Relaxed crystal structures

B2O3 (Ccc2), relaxed in r2SCAN:
{"group": "Ccc2", "cell": {"a": 3.608, "b": 14.703, "c": 8.564}, "sites": [["B", "8d", 0.3603, 0.3313, 0.939], ["B", "8d", 0.5104, 0.4146, 0.1901], ["O", "8d", 0.4328, 0.4026, 0.0359], ["O", "8d", 0.396, 0.3417, 0.7812], ["O", "4c", 0.25, 0.25, 0.0007], ["O", "4a", 0, 0, 0.2525]]}
